Relaxed structures from a DFT study of Cl substituting for Si at the coincidence interface of tetragonal WSi2(110) with Ta-terminated WC-type TaN(0001)

They can include metastable forms and reference structures, such as a clean host or a free molecule. Learned potentials proposed many of the starting structures, and made any amorphous part.

A periodic cell (ClN27Si47Ta36W24), relaxed in r2SCAN with the first 30 atoms held:
135
Lattice="9.0291 0 0 4.4596 7.8509 0 -0.1231 0.2119 24.719" pbc="T T T"
Si 3.441 1.453 0.026
Si 12.507 6.702 0.018
N 5.983 5.327 20.612
N 1.55 2.692 20.703
N 4.555 2.67 20.68
N 7.56 2.696 20.681
N 3.017 5.288 20.718
N 9.033 5.284 20.68
N 4.517 7.924 20.723
N 7.547 7.917 20.694
N 10.522 7.92 20.73
Ta 7.423 4.5 22.035
Ta 6.108 1.781 22.132
Ta 4.52 4.399 22.071
Ta 9.045 6.99 22.148
Ta 6.052 7.072 22.096
Ta 3.102 1.817 22.225
Ta 9.1 1.89 22.154
Ta 10.508 4.349 22.18
Ta 12.052 7.009 22.234
Si 5.632 5.585 24.294
Si 10.167 2.918 24.442
Si 5.564 3.06 24.399
Si 10.132 5.704 24.447
Si 7.736 6.951 24.427
W 5.571 0.404 24.542
Si 7.836 1.638 24.463
W 3.317 4.338 24.533
W 1.064 0.369 24.561
W 7.966 4.25 24.55
Si 6.856 3.447 2.025
Si 4.583 4.751 2.044
Si 2.319 0.812 2.121
Si 6.85 0.831 2.058
W 4.602 2.149 2.076
W 9.11 2.124 2.08
Si 2.325 3.449 2.059
Si 9.093 4.747 2.051
W 6.83 6.052 2.059
W 11.325 6.059 2.088
Si 4.573 7.373 2.125
Si 9.065 7.368 2.062
W 5.729 0.176 4.335
Si 3.475 1.49 4.349
Si 7.985 1.491 4.336
Si 10.212 2.786 4.337
W 3.445 4.099 4.33
W 7.958 4.099 4.336
Si 5.703 5.405 4.317
Si 7.932 6.704 4.321
W 1.214 0.168 4.354
Si 5.711 2.788 4.35
Si 10.21 5.409 4.357
Si 12.441 6.709 4.356
Si 2.323 0.828 6.636
Si 6.846 0.826 6.633
W 4.576 2.142 6.603
W 9.103 2.139 6.61
Si 2.32 3.448 6.595
Si 6.844 3.447 6.611
Si 4.549 4.744 6.598
Si 9.075 4.745 6.63
W 6.81 6.065 6.586
W 11.334 6.053 6.61
Si 4.553 7.379 6.621
Si 9.081 7.381 6.577
W 5.775 0.194 8.808
W 3.424 4.085 8.849
Si 5.692 5.42 8.833
Si 7.914 6.707 8.752
W 1.215 0.18 8.896
Si 3.46 1.467 8.904
Si 7.975 1.49 8.905
Si 5.702 2.777 8.885
Si 10.213 2.8 8.897
W 7.941 4.124 8.876
Si 10.197 5.438 8.927
Si 12.449 6.728 8.899
Si 4.551 4.783 10.92
W 4.546 2.104 11.121
W 9.028 2.26 11.116
W 6.723 6.024 11.114
Si 6.901 0.777 11.208
Si 2.389 3.419 11.229
Si 6.705 3.468 11.23
Si 9.027 4.754 11.2
W 11.394 5.99 11.154
Cl 8.819 7.36 11.231
Si 2.1 0.829 11.307
Si 4.513 7.368 11.415
Ta 4.534 4.463 13.439
Ta 3.043 1.861 13.549
Ta 6.086 1.875 13.531
Ta 7.631 4.431 13.521
Ta 10.475 4.44 13.5
Ta 9.098 1.662 13.637
Ta 12.012 7.045 13.618
Ta 6.061 7.06 13.603
Ta 9.062 7.093 13.564
N 1.532 2.691 15.01
N 4.564 2.682 14.953
N 7.588 2.679 15.004
N 3.02 5.306 14.965
N 6.051 5.305 14.961
N 9.062 5.336 14.998
N 7.557 7.932 15.019
N 10.517 7.929 15.023
N 4.516 7.869 15.079
Ta 3.054 1.819 16.416
Ta 6.071 1.819 16.409
Ta 9.076 1.809 16.442
Ta 4.542 4.429 16.377
Ta 7.553 4.429 16.389
Ta 10.563 4.427 16.402
Ta 6.032 7.043 16.429
Ta 12.046 7.042 16.444
Ta 9.04 7.055 16.429
N 4.55 2.686 17.834
N 7.563 2.685 17.843
N 3.026 5.3 17.842
N 6.033 5.297 17.819
N 9.052 5.301 17.838
N 1.548 2.686 17.86
N 4.509 7.918 17.87
N 7.529 7.929 17.855
N 10.538 7.921 17.861
Ta 4.529 4.431 19.245
Ta 7.539 4.431 19.244
Ta 3.058 1.812 19.293
Ta 6.066 1.813 19.275
Ta 9.07 1.812 19.295
Ta 10.554 4.431 19.287
Ta 9.036 7.042 19.284
Ta 12.041 7.047 19.31
Ta 6.018 7.053 19.266

A periodic cell (ClN27Si47Ta36W24), relaxed in r2SCAN with the first 30 atoms held:
135
Lattice="9.0291 0 0 4.4596 7.8509 0 -0.1231 0.2119 24.719" pbc="T T T"
Si 3.441 1.453 0.026
Si 12.507 6.702 0.018
N 5.983 5.327 20.612
N 1.55 2.692 20.703
N 4.555 2.67 20.68
N 7.56 2.696 20.681
N 3.017 5.288 20.718
N 9.033 5.284 20.68
N 4.517 7.924 20.723
N 7.547 7.917 20.694
N 10.522 7.92 20.73
Ta 7.423 4.5 22.035
Ta 6.108 1.781 22.132
Ta 4.52 4.399 22.071
Ta 9.045 6.99 22.148
Ta 6.052 7.072 22.096
Ta 3.102 1.817 22.225
Ta 9.1 1.89 22.154
Ta 10.508 4.349 22.18
Ta 12.052 7.009 22.234
Si 5.632 5.585 24.294
Si 10.167 2.918 24.442
Si 5.564 3.06 24.399
Si 10.132 5.704 24.447
Si 7.736 6.951 24.427
W 5.571 0.404 24.542
Si 7.836 1.638 24.463
W 3.317 4.338 24.533
W 1.064 0.369 24.561
W 7.966 4.25 24.55
Si 6.868 3.444 2.023
Si 4.596 4.749 2.046
Si 2.332 0.809 2.123
Si 6.862 0.828 2.06
W 4.614 2.147 2.076
W 9.123 2.121 2.081
Si 2.337 3.446 2.058
Si 9.106 4.743 2.051
W 6.842 6.05 2.06
W 11.337 6.056 2.089
Si 4.587 7.37 2.123
Si 9.078 7.365 2.06
W 5.752 0.169 4.336
Si 8.009 1.486 4.335
Si 10.237 2.78 4.338
W 3.469 4.093 4.331
W 7.984 4.095 4.336
Si 5.729 5.4 4.325
Si 7.958 6.7 4.315
W 1.241 0.162 4.353
Si 3.5 1.485 4.351
Si 5.735 2.784 4.35
Si 10.235 5.402 4.356
Si 12.467 6.703 4.354
Si 2.354 0.815 6.624
Si 6.88 0.819 6.601
W 4.62 2.119 6.606
W 9.128 2.123 6.603
Si 2.359 3.44 6.626
Si 6.873 3.433 6.628
Si 4.581 4.733 6.581
Si 9.103 4.732 6.61
W 6.842 6.055 6.587
W 11.36 6.06 6.608
Si 4.583 7.37 6.629
Si 9.109 7.37 6.601
W 3.447 4.061 8.819
Si 5.747 5.412 8.766
Si 7.96 6.691 8.832
W 1.239 0.168 8.901
W 5.784 0.162 8.858
Si 3.491 1.472 8.883
Si 8.019 1.482 8.913
Si 5.719 2.79 8.933
Si 10.26 2.788 8.879
W 7.985 4.096 8.871
Si 10.246 5.393 8.887
Si 12.495 6.701 8.909
Si 9.072 7.359 10.923
W 4.623 2.007 11.144
W 9.18 2.275 11.107
W 11.413 6.04 11.122
W 6.864 6.064 11.08
Si 2.405 0.716 11.237
Si 2.411 3.398 11.167
Si 6.899 3.366 11.196
Si 9.088 4.857 11.23
Si 6.905 0.76 11.289
Cl 4.696 4.961 11.263
Si 4.578 7.61 11.415
Ta 9.059 7.082 13.449
Ta 2.985 1.863 13.53
Ta 7.595 4.439 13.512
Ta 10.465 4.428 13.502
Ta 9.04 1.697 13.644
Ta 6.033 1.886 13.561
Ta 4.413 4.415 13.551
Ta 6.053 7.045 13.586
Ta 12.002 7.062 13.623
N 1.494 2.684 15.006
N 4.529 2.688 14.99
N 7.549 2.693 15.011
N 2.998 5.307 15
N 6.016 5.312 14.973
N 9.043 5.313 14.98
N 7.517 7.945 14.985
N 10.504 7.937 15.009
N 4.494 7.876 15.068
Ta 3.031 1.815 16.412
Ta 6.047 1.818 16.417
Ta 9.052 1.81 16.443
Ta 4.52 4.43 16.409
Ta 7.529 4.434 16.39
Ta 10.538 4.429 16.405
Ta 6.011 7.043 16.422
Ta 12.025 7.044 16.446
Ta 9.02 7.054 16.393
N 4.533 2.681 17.845
N 7.546 2.687 17.845
N 6.022 5.303 17.825
N 9.036 5.309 17.83
N 7.52 7.925 17.843
N 1.532 2.686 17.858
N 3.007 5.304 17.853
N 4.495 7.918 17.868
N 10.518 7.918 17.855
Ta 7.532 4.433 19.244
Ta 3.05 1.811 19.292
Ta 6.057 1.812 19.277
Ta 9.062 1.812 19.296
Ta 4.52 4.432 19.253
Ta 10.545 4.432 19.288
Ta 9.028 7.043 19.276
Ta 12.033 7.048 19.31
Ta 6.011 7.054 19.264

A periodic cell (ClN27Si47Ta36W24), relaxed in r2SCAN with the first 30 atoms held:
135
Lattice="9.0291 0 0 4.4596 7.8509 0 -0.1231 0.2119 24.719" pbc="T T T"
Si 3.441 1.453 0.026
Si 12.507 6.702 0.018
N 5.983 5.327 20.612
N 1.55 2.692 20.703
N 4.555 2.67 20.68
N 7.56 2.696 20.681
N 3.017 5.288 20.718
N 9.033 5.284 20.68
N 4.517 7.924 20.723
N 7.547 7.917 20.694
N 10.522 7.92 20.73
Ta 7.423 4.5 22.035
Ta 6.108 1.781 22.132
Ta 4.52 4.399 22.071
Ta 9.045 6.99 22.148
Ta 6.052 7.072 22.096
Ta 3.102 1.817 22.225
Ta 9.1 1.89 22.154
Ta 10.508 4.349 22.18
Ta 12.052 7.009 22.234
Si 5.632 5.585 24.294
Si 10.167 2.918 24.442
Si 5.564 3.06 24.399
Si 10.132 5.704 24.447
Si 7.736 6.951 24.427
W 5.571 0.404 24.542
Si 7.836 1.638 24.463
W 3.317 4.338 24.533
W 1.064 0.369 24.561
W 7.966 4.25 24.55
Si 6.862 3.434 2.024
Si 4.589 4.739 2.047
Si 2.325 0.798 2.122
Si 6.855 0.818 2.062
W 4.609 2.137 2.074
W 9.117 2.111 2.078
Si 2.331 3.437 2.061
Si 9.1 4.734 2.053
W 6.835 6.04 2.056
W 11.33 6.046 2.086
Si 4.579 7.359 2.125
Si 9.07 7.354 2.062
W 1.226 0.142 4.349
W 5.739 0.15 4.332
Si 3.485 1.465 4.346
Si 7.997 1.467 4.337
Si 5.723 2.766 4.349
Si 10.222 2.76 4.34
W 3.457 4.076 4.328
W 7.97 4.074 4.328
Si 5.715 5.38 4.33
Si 7.942 6.679 4.324
Si 10.223 5.384 4.361
Si 12.454 6.685 4.354
Si 2.336 0.789 6.629
Si 6.868 0.792 6.608
W 4.601 2.103 6.59
W 9.109 2.104 6.603
Si 2.336 3.413 6.595
Si 6.861 3.407 6.617
Si 4.568 4.715 6.607
Si 9.082 4.703 6.618
W 6.828 6.018 6.582
W 11.343 6.026 6.61
Si 4.561 7.343 6.631
Si 9.085 7.341 6.59
W 5.741 0.139 8.842
W 1.256 0.153 8.822
Si 5.715 5.404 8.848
Si 7.933 6.652 8.819
Si 3.474 1.439 8.865
Si 5.724 2.744 8.889
Si 10.24 2.75 8.909
W 3.454 4.036 8.86
W 7.967 4.048 8.872
Si 10.224 5.362 8.872
Si 8.012 1.41 8.963
Si 12.489 6.687 8.985
Si 4.567 4.856 10.922
Si 9.033 7.272 10.904
W 4.572 2.061 11.126
W 9.104 2.222 11.127
W 6.88 5.938 11.107
W 11.266 5.971 11.128
Si 2.42 0.649 11.164
Si 6.731 0.696 11.197
Si 2.41 3.409 11.229
Si 6.759 3.413 11.227
Si 9.059 4.766 11.23
Cl 4.52 7.86 12.135
Ta 4.525 4.466 13.423
Ta 3.012 1.874 13.514
Ta 6.045 1.889 13.537
Ta 7.628 4.427 13.535
Ta 10.469 4.424 13.518
Ta 9.054 7.1 13.458
Ta 6.147 7.058 13.604
Ta 11.915 7.054 13.619
Ta 9.066 1.787 13.729
N 1.53 2.713 15.039
N 4.544 2.693 14.961
N 7.557 2.716 15.033
N 3.002 5.324 14.961
N 6.054 5.329 14.958
N 9.05 5.326 14.989
N 7.54 7.959 15.004
N 10.511 7.952 15.015
N 4.505 7.908 15.07
Ta 3.048 1.835 16.412
Ta 6.053 1.835 16.413
Ta 4.532 4.445 16.37
Ta 7.541 4.449 16.401
Ta 10.556 4.448 16.411
Ta 6.019 7.06 16.422
Ta 9.031 7.07 16.4
Ta 12.039 7.059 16.439
Ta 9.065 1.824 16.469
N 4.542 2.696 17.834
N 3.022 5.313 17.845
N 6.023 5.31 17.82
N 9.045 5.32 17.835
N 7.528 7.937 17.846
N 1.547 2.697 17.868
N 7.55 2.696 17.853
N 4.502 7.925 17.87
N 10.526 7.928 17.854
Ta 4.525 4.439 19.244
Ta 7.535 4.439 19.246
Ta 3.055 1.817 19.292
Ta 6.061 1.818 19.276
Ta 9.067 1.817 19.302
Ta 10.552 4.438 19.288
Ta 9.032 7.048 19.278
Ta 6.016 7.059 19.264
Ta 12.037 7.052 19.308

A periodic cell (ClN27Si47Ta36W24), relaxed in r2SCAN with the first 30 atoms held:
135
Lattice="9.0291 0 0 4.4596 7.8509 0 -0.1231 0.2119 24.719" pbc="T T T"
Si 3.441 1.453 0.026
Si 12.507 6.702 0.018
N 5.983 5.327 20.612
N 1.55 2.692 20.703
N 4.555 2.67 20.68
N 7.56 2.696 20.681
N 3.017 5.288 20.718
N 9.033 5.284 20.68
N 4.517 7.924 20.723
N 7.547 7.917 20.694
N 10.522 7.92 20.73
Ta 7.423 4.5 22.035
Ta 6.108 1.781 22.132
Ta 4.52 4.399 22.071
Ta 9.045 6.99 22.148
Ta 6.052 7.072 22.096
Ta 3.102 1.817 22.225
Ta 9.1 1.89 22.154
Ta 10.508 4.349 22.18
Ta 12.052 7.009 22.234
Si 5.632 5.585 24.294
Si 10.167 2.918 24.442
Si 5.564 3.06 24.399
Si 10.132 5.704 24.447
Si 7.736 6.951 24.427
W 5.571 0.404 24.542
Si 7.836 1.638 24.463
W 3.317 4.338 24.533
W 1.064 0.369 24.561
W 7.966 4.25 24.55
Si 6.881 3.412 2.026
Si 4.611 4.718 2.045
Si 2.347 0.776 2.124
Si 6.875 0.797 2.062
W 4.628 2.115 2.074
W 9.137 2.089 2.078
Si 2.352 3.415 2.062
Si 9.12 4.711 2.05
W 6.856 6.019 2.057
W 11.351 6.024 2.087
Si 4.601 7.336 2.124
Si 9.091 7.333 2.061
W 1.267 0.101 4.348
W 5.777 0.109 4.333
Si 8.036 1.425 4.337
Si 10.261 2.719 4.339
W 3.497 4.033 4.328
W 8.008 4.032 4.329
Si 5.754 5.339 4.329
Si 7.982 6.637 4.324
Si 3.528 1.425 4.354
Si 5.762 2.723 4.35
Si 10.259 5.341 4.354
Si 12.494 6.643 4.354
Si 2.393 0.728 6.624
Si 6.924 0.734 6.61
W 4.66 2.038 6.608
W 9.174 2.031 6.601
Si 6.915 3.343 6.623
Si 2.395 3.35 6.592
Si 4.63 4.648 6.605
Si 9.14 4.642 6.621
W 6.879 5.969 6.58
W 11.401 5.966 6.595
Si 4.623 7.284 6.628
Si 9.145 7.278 6.593
W 8.077 3.986 8.815
Si 5.818 5.268 8.845
Si 7.999 6.574 8.815
Si 3.555 1.355 8.878
Si 10.325 2.669 8.891
W 3.52 3.974 8.852
Si 10.296 5.273 8.868
Si 12.543 6.585 8.898
W 5.756 7.893 8.88
W 10.288 7.888 8.851
Si 8.053 1.388 8.971
Si 5.822 2.672 8.973
Si 4.803 4.496 10.916
Si 9.1 7.173 10.897
W 4.643 1.905 11.134
W 9.357 1.941 11.093
W 11.415 5.854 11.14
W 6.88 5.966 11.104
Si 6.822 0.513 11.243
Si 2.489 0.585 11.218
Si 2.516 3.299 11.23
Si 9.105 4.693 11.182
Si 4.628 7.136 11.249
Cl 7.415 2.88 12.124
Ta 4.48 4.497 13.427
Ta 2.932 1.854 13.521
Ta 10.491 4.447 13.496
Ta 9.036 7.136 13.453
Ta 5.995 7.217 13.539
Ta 5.933 1.805 13.619
Ta 7.541 4.653 13.603
Ta 12.017 7.082 13.563
Ta 8.959 1.879 13.708
N 3.03 0.143 14.989
N 1.491 2.735 15.027
N 4.492 2.729 14.967
N 2.972 5.363 14.965
N 6.008 5.385 14.964
N 9.033 5.367 15.001
N 4.483 7.966 15.045
N 10.492 7.958 15.018
N 7.49 2.751 15.063
Ta 3.019 1.86 16.41
Ta 6.025 1.859 16.432
Ta 4.501 4.477 16.372
Ta 7.511 4.478 16.416
Ta 10.528 4.472 16.406
Ta 5.993 7.091 16.409
Ta 9.008 7.093 16.399
Ta 12.014 7.085 16.427
Ta 9.033 1.855 16.462
N 4.519 2.717 17.84
N 3.001 5.335 17.841
N 6.001 5.335 17.822
N 9.03 5.338 17.838
N 7.507 7.953 17.84
N 1.525 2.716 17.864
N 7.532 2.714 17.857
N 4.484 7.944 17.865
N 10.51 7.941 17.856
Ta 4.514 4.449 19.244
Ta 7.524 4.45 19.249
Ta 3.044 1.826 19.291
Ta 6.051 1.827 19.28
Ta 9.058 1.825 19.3
Ta 10.542 4.448 19.287
Ta 6.005 7.069 19.261
Ta 9.023 7.057 19.277
Ta 12.028 7.062 19.305

A periodic cell (ClN27Si47Ta36W24), relaxed in r2SCAN with the first 30 atoms held:
135
Lattice="9.0291 0 0 4.4596 7.8509 0 -0.1231 0.2119 24.719" pbc="T T T"
Si 3.441 1.453 0.026
Si 12.507 6.702 0.018
N 5.983 5.327 20.612
N 1.55 2.692 20.703
N 4.555 2.67 20.68
N 7.56 2.696 20.681
N 3.017 5.288 20.718
N 9.033 5.284 20.68
N 4.517 7.924 20.723
N 7.547 7.917 20.694
N 10.522 7.92 20.73
Ta 7.423 4.5 22.035
Ta 6.108 1.781 22.132
Ta 4.52 4.399 22.071
Ta 9.045 6.99 22.148
Ta 6.052 7.072 22.096
Ta 3.102 1.817 22.225
Ta 9.1 1.89 22.154
Ta 10.508 4.349 22.18
Ta 12.052 7.009 22.234
Si 5.632 5.585 24.294
Si 10.167 2.918 24.442
Si 5.564 3.06 24.399
Si 10.132 5.704 24.447
Si 7.736 6.951 24.427
W 5.571 0.404 24.542
Si 7.836 1.638 24.463
W 3.317 4.338 24.533
W 1.064 0.369 24.561
W 7.966 4.25 24.55
Si 6.874 3.444 2.025
Si 4.603 4.75 2.045
Si 2.339 0.808 2.124
Si 6.867 0.828 2.061
W 4.62 2.147 2.072
W 9.129 2.121 2.077
Si 2.344 3.447 2.06
Si 9.112 4.744 2.05
W 6.848 6.05 2.059
W 11.343 6.056 2.087
Si 4.593 7.369 2.124
Si 9.083 7.365 2.062
W 5.762 0.169 4.33
Si 8.021 1.486 4.334
Si 5.746 2.784 4.348
Si 10.248 2.781 4.333
W 3.482 4.094 4.325
W 7.996 4.092 4.333
Si 5.74 5.401 4.33
Si 7.967 6.699 4.324
W 1.25 0.164 4.351
Si 3.511 1.484 4.353
Si 10.246 5.404 4.358
Si 12.479 6.704 4.355
Si 2.369 0.815 6.63
Si 6.901 0.821 6.592
W 4.629 2.13 6.596
W 9.147 2.12 6.609
Si 2.369 3.437 6.594
Si 6.889 3.436 6.623
Si 4.602 4.736 6.594
Si 9.12 4.736 6.613
W 11.383 6.049 6.6
W 6.856 6.057 6.585
Si 4.599 7.367 6.638
Si 9.123 7.367 6.611
W 5.772 0.153 8.793
W 3.502 4.083 8.829
Si 5.765 5.398 8.807
Si 8.001 6.699 8.845
W 1.258 0.162 8.916
Si 3.516 1.469 8.884
Si 8.041 1.482 8.92
Si 5.782 2.73 8.921
Si 10.294 2.793 8.901
W 8.014 4.088 8.851
Si 10.272 5.391 8.885
Si 12.48 6.738 8.942
Si 4.679 4.695 10.93
Si 9.218 7.392 10.943
W 4.59 2.135 11.147
W 9.251 2.28 11.123
W 6.908 6.015 11.052
Si 2.403 0.695 11.23
Si 2.456 3.433 11.214
Si 6.843 3.475 11.183
Si 9.116 4.812 11.225
W 11.435 5.942 11.161
Si 4.703 7.115 11.283
Cl 7.421 0.952 12.066
Ta 2.915 1.827 13.531
Ta 4.442 4.43 13.486
Ta 7.582 4.442 13.522
Ta 10.445 4.419 13.522
Ta 9.031 7.048 13.455
Ta 5.881 1.965 13.557
Ta 12.102 6.924 13.602
Ta 6.053 7.058 13.563
Ta 9.026 1.727 13.714
N 1.479 2.678 15.035
N 4.476 2.696 15.001
N 7.527 2.701 15.019
N 2.978 5.281 15.006
N 6.018 5.307 14.977
N 9.04 5.303 14.986
N 7.505 7.944 14.99
N 10.506 7.925 14.978
N 4.496 7.882 15.069
Ta 3.019 1.817 16.418
Ta 6.035 1.813 16.407
Ta 4.508 4.43 16.396
Ta 7.518 4.434 16.396
Ta 10.532 4.424 16.416
Ta 6.008 7.037 16.419
Ta 12.014 7.045 16.435
Ta 9.017 7.054 16.386
Ta 9.039 1.807 16.462
N 4.525 2.682 17.842
N 7.535 2.686 17.848
N 6.013 5.3 17.827
N 9.03 5.308 17.834
N 7.514 7.923 17.844
N 10.513 7.917 17.848
N 1.527 2.685 17.87
N 3.002 5.303 17.852
N 4.489 7.913 17.87
Ta 7.527 4.433 19.245
Ta 3.047 1.81 19.293
Ta 6.053 1.812 19.273
Ta 9.058 1.81 19.3
Ta 4.517 4.432 19.25
Ta 10.542 4.432 19.29
Ta 9.025 7.042 19.273
Ta 12.03 7.046 19.306
Ta 6.008 7.053 19.263

A periodic cell (ClN27Si47Ta36W24), relaxed in r2SCAN with the first 30 atoms held:
135
Lattice="9.0291 0 0 4.4596 7.8509 0 -0.1231 0.2119 24.719" pbc="T T T"
Si 3.441 1.453 0.026
Si 12.507 6.702 0.018
N 5.983 5.327 20.612
N 1.55 2.692 20.703
N 4.555 2.67 20.68
N 7.56 2.696 20.681
N 3.017 5.288 20.718
N 9.033 5.284 20.68
N 4.517 7.924 20.723
N 7.547 7.917 20.694
N 10.522 7.92 20.73
Ta 7.423 4.5 22.035
Ta 6.108 1.781 22.132
Ta 4.52 4.399 22.071
Ta 9.045 6.99 22.148
Ta 6.052 7.072 22.096
Ta 3.102 1.817 22.225
Ta 9.1 1.89 22.154
Ta 10.508 4.349 22.18
Ta 12.052 7.009 22.234
Si 5.632 5.585 24.294
Si 10.167 2.918 24.442
Si 5.564 3.06 24.399
Si 10.132 5.704 24.447
Si 7.736 6.951 24.427
W 5.571 0.404 24.542
Si 7.836 1.638 24.463
W 3.317 4.338 24.533
W 1.064 0.369 24.561
W 7.966 4.25 24.55
Si 6.828 3.423 2.02
Si 4.556 4.727 2.049
Si 2.292 0.786 2.12
Si 6.821 0.807 2.062
W 4.576 2.125 2.078
W 9.08 2.098 2.075
Si 2.297 3.424 2.054
Si 9.065 4.722 2.056
W 6.8 6.026 2.053
W 11.298 6.035 2.081
Si 4.546 7.348 2.125
Si 9.035 7.342 2.054
W 1.163 0.124 4.348
W 5.674 0.126 4.326
Si 3.421 1.442 4.345
Si 7.933 1.443 4.329
Si 10.161 2.739 4.332
W 7.907 4.05 4.33
W 3.395 4.053 4.325
Si 5.652 5.359 4.324
Si 10.158 5.361 4.349
Si 7.879 6.657 4.324
Si 5.657 2.741 4.353
Si 12.391 6.661 4.357
Si 2.249 0.759 6.635
Si 6.769 0.755 6.587
W 4.505 2.058 6.593
W 9.026 2.061 6.606
Si 2.235 3.374 6.585
Si 6.763 3.379 6.608
Si 4.476 4.675 6.607
Si 8.996 4.676 6.621
W 6.732 6.003 6.579
W 11.249 5.996 6.596
Si 4.48 7.31 6.63
Si 8.994 7.304 6.59
W 5.624 0.077 8.827
W 3.352 4.013 8.783
W 7.833 4.021 8.835
Si 5.586 5.313 8.843
Si 7.82 6.61 8.807
W 1.113 0.083 8.92
Si 3.339 1.43 8.933
Si 7.843 1.387 8.862
Si 5.599 2.687 8.884
Si 10.109 2.709 8.93
Si 10.13 5.272 8.919
Si 12.349 6.626 8.892
Si 4.372 4.579 10.927
Si 8.979 7.18 10.911
W 8.79 2.055 11.049
W 6.693 5.887 11.101
W 11.238 5.974 11.142
Si 6.705 0.645 11.206
W 4.504 1.949 11.16
Si 6.649 3.355 11.215
Si 8.949 4.7 11.203
Si 2.416 0.475 11.295
Si 4.505 7.233 11.264
Cl 1.772 2.906 12.053
Ta 4.63 4.501 13.447
Ta 6.216 1.875 13.524
Ta 7.651 4.451 13.53
Ta 9.141 7.153 13.474
Ta 12.118 7.204 13.548
Ta 3.203 1.815 13.62
Ta 10.602 4.645 13.598
Ta 6.092 7.078 13.574
Ta 9.244 1.843 13.665
N 6.143 0.14 14.997
N 4.644 2.73 14.972
N 7.658 2.73 15.013
N 3.089 5.387 14.971
N 6.127 5.357 14.981
N 9.117 5.372 15.005
N 4.583 7.966 15.049
N 7.606 7.962 15.013
N 1.641 2.754 15.055
Ta 3.111 1.859 16.435
Ta 6.122 1.86 16.408
Ta 4.598 4.476 16.377
Ta 7.607 4.473 16.398
Ta 10.618 4.477 16.429
Ta 6.082 7.085 16.42
Ta 9.091 7.094 16.406
Ta 12.1 7.09 16.425
Ta 9.135 1.856 16.45
N 4.592 2.717 17.84
N 7.599 2.714 17.847
N 3.067 5.34 17.848
N 6.07 5.331 17.822
N 9.085 5.337 17.843
N 10.572 7.946 17.85
N 1.586 2.714 17.871
N 4.545 7.947 17.866
N 7.568 7.95 17.854
Ta 4.547 4.448 19.245
Ta 7.557 4.448 19.246
Ta 3.076 1.825 19.297
Ta 6.084 1.828 19.274
Ta 9.088 1.826 19.298
Ta 10.573 4.448 19.292
Ta 6.037 7.068 19.264
Ta 9.054 7.057 19.28
Ta 12.06 7.064 19.304

A periodic cell (ClN27Si47Ta36W24), relaxed in r2SCAN with the first 30 atoms held:
135
Lattice="9.0291 0 0 4.4596 7.8509 0 -0.1231 0.2119 24.719" pbc="T T T"
Si 3.441 1.453 0.026
Si 12.507 6.702 0.018
N 5.983 5.327 20.612
N 1.55 2.692 20.703
N 4.555 2.67 20.68
N 7.56 2.696 20.681
N 3.017 5.288 20.718
N 9.033 5.284 20.68
N 4.517 7.924 20.723
N 7.547 7.917 20.694
N 10.522 7.92 20.73
Ta 7.423 4.5 22.035
Ta 6.108 1.781 22.132
Ta 4.52 4.399 22.071
Ta 9.045 6.99 22.148
Ta 6.052 7.072 22.096
Ta 3.102 1.817 22.225
Ta 9.1 1.89 22.154
Ta 10.508 4.349 22.18
Ta 12.052 7.009 22.234
Si 5.632 5.585 24.294
Si 10.167 2.918 24.442
Si 5.564 3.06 24.399
Si 10.132 5.704 24.447
Si 7.736 6.951 24.427
W 5.571 0.404 24.542
Si 7.836 1.638 24.463
W 3.317 4.338 24.533
W 1.064 0.369 24.561
W 7.966 4.25 24.55
Si 2.331 3.453 2.05
Si 6.865 3.452 2.024
Si 4.593 4.756 2.041
Si 2.329 0.816 2.123
Si 6.859 0.837 2.061
W 9.119 2.129 2.088
W 4.61 2.153 2.08
Si 9.102 4.751 2.053
W 6.842 6.058 2.069
W 11.334 6.064 2.093
Si 4.584 7.378 2.122
Si 9.077 7.373 2.062
W 5.752 0.187 4.347
Si 3.496 1.5 4.348
Si 8.008 1.504 4.34
Si 10.23 2.794 4.34
W 3.461 4.107 4.327
W 7.982 4.108 4.345
Si 5.73 5.417 4.311
Si 7.952 6.715 4.338
W 1.235 0.182 4.359
Si 5.734 2.798 4.355
Si 10.23 5.418 4.353
Si 12.462 6.721 4.353
Si 4.562 4.745 6.506
Si 2.35 0.837 6.63
Si 6.877 0.847 6.599
W 9.128 2.15 6.616
W 4.61 2.155 6.622
Si 2.349 3.458 6.618
Si 6.87 3.477 6.648
Si 9.106 4.757 6.614
W 6.853 6.084 6.566
W 11.368 6.074 6.63
Si 4.586 7.396 6.633
Si 9.101 7.391 6.598
Si 8.006 6.726 8.818
W 1.221 0.218 8.904
W 5.745 0.186 8.874
Si 3.464 1.513 8.902
Si 8.02 1.512 8.941
Si 5.756 2.711 8.907
Si 10.257 2.827 8.916
W 3.478 4.114 8.889
W 8.038 4.093 8.886
Si 10.246 5.398 8.903
Cl 5.61 5.464 8.915
Si 12.385 6.818 8.914
Si 9.042 7.369 10.942
W 4.596 2.097 11.146
W 9.136 2.279 11.136
Si 4.553 4.764 11.078
W 6.791 6.032 11.056
W 11.369 6.046 11.142
Si 2.412 3.429 11.236
Si 6.798 3.455 11.201
Si 2.343 0.735 11.278
Si 6.91 0.781 11.32
Si 9.06 4.858 11.251
Si 4.562 7.452 11.408
Ta 2.986 1.841 13.547
Ta 4.467 4.429 13.519
Ta 7.606 4.419 13.518
Ta 10.444 4.419 13.511
Ta 9.05 7.074 13.46
Ta 9.05 1.663 13.648
Ta 6.033 1.873 13.565
Ta 6.057 7.037 13.574
Ta 11.993 7.04 13.619
N 1.5 2.678 15.008
N 4.53 2.659 14.975
N 7.558 2.676 15.005
N 2.988 5.299 14.985
N 6.025 5.293 14.968
N 9.042 5.305 14.984
N 7.519 7.934 14.99
N 10.508 7.924 15.008
N 4.498 7.853 15.07
Ta 3.034 1.808 16.415
Ta 6.051 1.808 16.417
Ta 9.055 1.798 16.443
Ta 4.522 4.42 16.395
Ta 7.532 4.424 16.39
Ta 10.542 4.419 16.406
Ta 6.015 7.032 16.42
Ta 9.022 7.046 16.398
Ta 12.027 7.033 16.444
N 4.535 2.677 17.84
N 7.549 2.68 17.844
N 3.011 5.296 17.849
N 6.021 5.294 17.822
N 9.037 5.302 17.83
N 7.521 7.918 17.844
N 1.535 2.679 17.86
N 4.497 7.91 17.866
N 10.52 7.911 17.854
Ta 4.522 4.428 19.25
Ta 7.532 4.429 19.243
Ta 3.051 1.807 19.292
Ta 6.058 1.809 19.277
Ta 9.063 1.808 19.296
Ta 10.547 4.429 19.287
Ta 9.029 7.039 19.277
Ta 12.034 7.044 19.31
Ta 6.012 7.05 19.263
